Relaxed surfaces of BiCd2AsO6 (Cmc21)

Miller indices refer to the conventional cell with roughly a = 8.7 Å, b = 11.9 Å, c = 5.5 Å. A slab's termination, or an adsorbate's site, needn't be the most stable one. Unless it was free, the lattice is the bulk crystal's, which may come from another functional.

A (010) slab (4 As, 4 Bi, 8 Cd and 24 O atoms), relaxed in PBEsol:
40
Lattice="5.6146 0 0 0 8.6469 0 0 0 25.3566" pbc="T T F"
O 4.642 1.417 7.464
O 4.642 7.23 7.464
O 1.47 0 7.559
As 5.418 0 7.995
Cd 2.747 1.607 8.597
Bi 5.441 4.323 8.622
Cd 2.747 7.04 8.597
O 1.284 2.986 9.617
O 1.284 5.66 9.617
O 5.273 0 9.721
O 4.109 3.004 9.799
O 4.109 5.643 9.799
O 2.405 0 10.152
Bi 2.67 4.323 10.825
Cd 5.515 1.768 11.06
Cd 5.515 6.879 11.06
As 2.585 0 11.824
O 4.232 0 12.254
O 1.783 1.391 12.441
O 1.783 7.256 12.441
O 4.59 2.932 12.916
O 4.59 5.714 12.916
O 1.424 4.323 13.103
As 5.392 4.323 13.532
Cd 2.707 2.556 14.296
Cd 2.707 6.091 14.296
Bi 5.477 0 14.532
O 5.212 4.323 15.205
O 1.301 1.319 15.558
O 2.466 4.323 15.635
O 1.301 7.327 15.558
O 4.091 1.337 15.739
O 4.091 7.31 15.739
Bi 2.634 0 16.734
Cd 5.554 2.716 16.76
Cd 5.554 5.931 16.76
As 2.611 4.323 17.361
O 4.278 4.323 17.798
O 1.835 2.906 17.892
O 1.835 5.741 17.892

A (221) slab (8 As, 8 Bi, 16 Cd and 48 O atoms), relaxed in PBEsol with the first 34 atoms held:
80
Lattice="7.183 0 0 1.9784 13.1824 0 0 0 26.5357" pbc="T T F"
O 8.371 12.463 11.219
O 1.689 3.135 11.346
O 4.392 3.75 11.362
O 2.769 8.929 11.608
Cd 4.622 0.57 11.786
As 6.105 7.019 11.857
Cd 6.655 3.763 11.951
O 7.472 5.999 12.049
Bi 8.28 10.375 11.996
Bi 0.881 0.28 12.335
As 3.057 3.424 12.343
Cd 2.507 6.822 12.336
O 6.425 8.568 12.526
Cd 4.539 10.016 12.502
O 4.769 6.291 12.591
O 6.352 1.656 12.716
O 2.81 11.336 13.052
O 5.81 11.936 13.112
O 3.351 1.981 13.224
O 2.737 4.721 13.424
O 6.393 4.064 14.16
O 1.689 7.918 14.287
O 4.392 8.533 14.303
O 0.79 0.529 14.549
Cd 4.622 5.352 14.727
As 6.105 11.802 14.798
Bi 6.302 1.976 14.937
Cd 6.655 8.546 14.892
O 7.472 10.782 14.99
Bi 0.881 5.063 15.276
As 3.057 8.207 15.284
Cd 2.507 11.605 15.277
Cd 2.561 1.616 15.443
O 4.446 0.169 15.467
O 5.984 2.947 7.228
O 6.467 11.7 8.414
O 8.292 7.811 8.473
O 3.582 11.587 8.493
O 2.717 4.219 8.591
As 6.151 2.446 8.773
Bi 1.167 5.585 9.047
Cd 8.666 12.388 9.036
O 0.322 1.383 9.123
Cd 6.702 9.122 9.159
Cd 2.538 2.142 9.314
As 5.038 11.778 9.329
Bi 2.866 8.709 9.393
O 4.808 1.632 9.496
Cd 4.474 5.1 9.594
O 6.445 3.95 9.724
O 8.522 10.193 9.799
O 2.778 6.501 10.145
O 5.769 7.165 10.176
O 5.217 10.328 10.317
O 4.87 13.147 10.38
O 4.756 11.091 15.53
O 6.388 6.482 15.755
O 0.846 2.937 15.94
O 3.808 3.507 16.069
O 3.368 6.742 16.118
O 2.719 9.491 16.384
O 8.989 12.743 17.056
O 6.477 8.96 17.16
O 2.53 0.316 17.42
O 7.836 5.104 17.592
Cd 4.947 10.558 17.685
As 4.071 3.484 17.78
Cd 4.898 0.202 17.872
Bi 6.446 6.786 17.934
O 5.368 2.378 18.033
Bi 8.229 9.877 18.122
Cd 0.565 2.914 18.17
O 4.511 5.092 18.246
Cd 2.581 6.094 18.217
As 3.072 13.005 18.22
O 1.168 7.626 18.634
O 6.75 11.372 18.56
O 2.711 3.152 18.693
O 3.335 11.435 18.863
O 0.473 1.002 19.252

A (131) slab (8 As, 8 Bi, 16 Cd and 48 O atoms), relaxed in PBEsol with the first 34 atoms held:
80
Lattice="9.117 0 0 -0.6428 10.2898 0 0 0 27.4521" pbc="T T F"
O 6.435 6.671 11.414
As 4.012 1.671 11.622
Cd 8.689 6.549 11.562
O 1.777 7.437 11.71
O 7.561 0.208 11.933
Cd 5.358 4.809 12.053
O 3.77 0.077 12.211
Bi 0.003 10.287 12.318
Bi 6.002 8.56 12.547
O 3.086 5.199 12.658
O 4.788 2.631 12.816
Cd 1.238 3.7 12.768
O 8.196 8.313 12.858
As 2.482 6.74 13.112
O 8.376 4.878 13.167
Cd 7.025 1.96 13.26
O 0.141 1.846 13.457
O 3.763 7.732 13.684
O 5.919 5.594 14.232
O 1.285 6.537 14.285
O 0.776 9.951 14.382
Cd 3.029 9.829 14.53
As 7.469 4.951 14.59
O 5.878 0.427 14.678
O 1.902 3.488 14.902
Cd -0.301 8.089 15.022
O 7.228 3.356 15.179
Bi 4.103 3.277 15.286
Bi 0.985 1.55 15.516
O 6.544 8.479 15.626
Cd 4.696 6.98 15.737
O 3.18 1.303 15.827
O 8.246 5.911 15.784
As 5.94 10.02 16.08
O 0.305 9.003 7.089
O 2.838 3.624 8.461
As -0.018 8.826 8.674
O 7 4.19 8.83
O 3.465 7.355 8.814
Cd 4.934 3.467 8.91
Cd 1.706 1.938 9.152
O 7.451 9.066 9.157
Bi 5.625 7.102 9.349
Bi 2.403 5.605 9.46
O 0.37 7.342 9.463
O 8.592 2.016 9.574
O 0.988 10.046 9.607
Cd 6.917 0.439 9.867
O 4.838 1.527 10.108
As 7.95 3.531 10.079
O 4.468 5.279 10.094
Cd 2.809 8.941 10.239
O 5.034 8.841 10.511
O 0.166 4.476 10.611
O 2.479 2.366 11.32
O 6.872 3.232 11.366
O 2.845 8.234 16.206
Cd 1.372 5.198 16.26
O 3.67 5.044 16.485
O 7.836 0.705 16.72
O 0.324 8.656 17.269
O 4.796 9.968 17.325
O 0.321 3.491 17.432
O 4.876 2.81 17.532
Cd 7.192 2.848 17.593
As 1.912 8.089 17.627
O 5.32 6.734 17.832
Cd 3.692 0.951 17.931
O 1.765 6.47 18.085
O 1.534 1.072 18.239
Bi 7.424 6.557 18.209
Bi 4.369 4.703 18.526
O 6.575 4.647 18.742
Cd 8.17 10.072 18.661
As 0.891 2.598 18.814
O 2.692 9.022 18.879
Cd 4.829 8.539 18.991
O 6.943 8.417 19.316
O 8.52 1.968 19.425
O 2.108 3.395 19.609
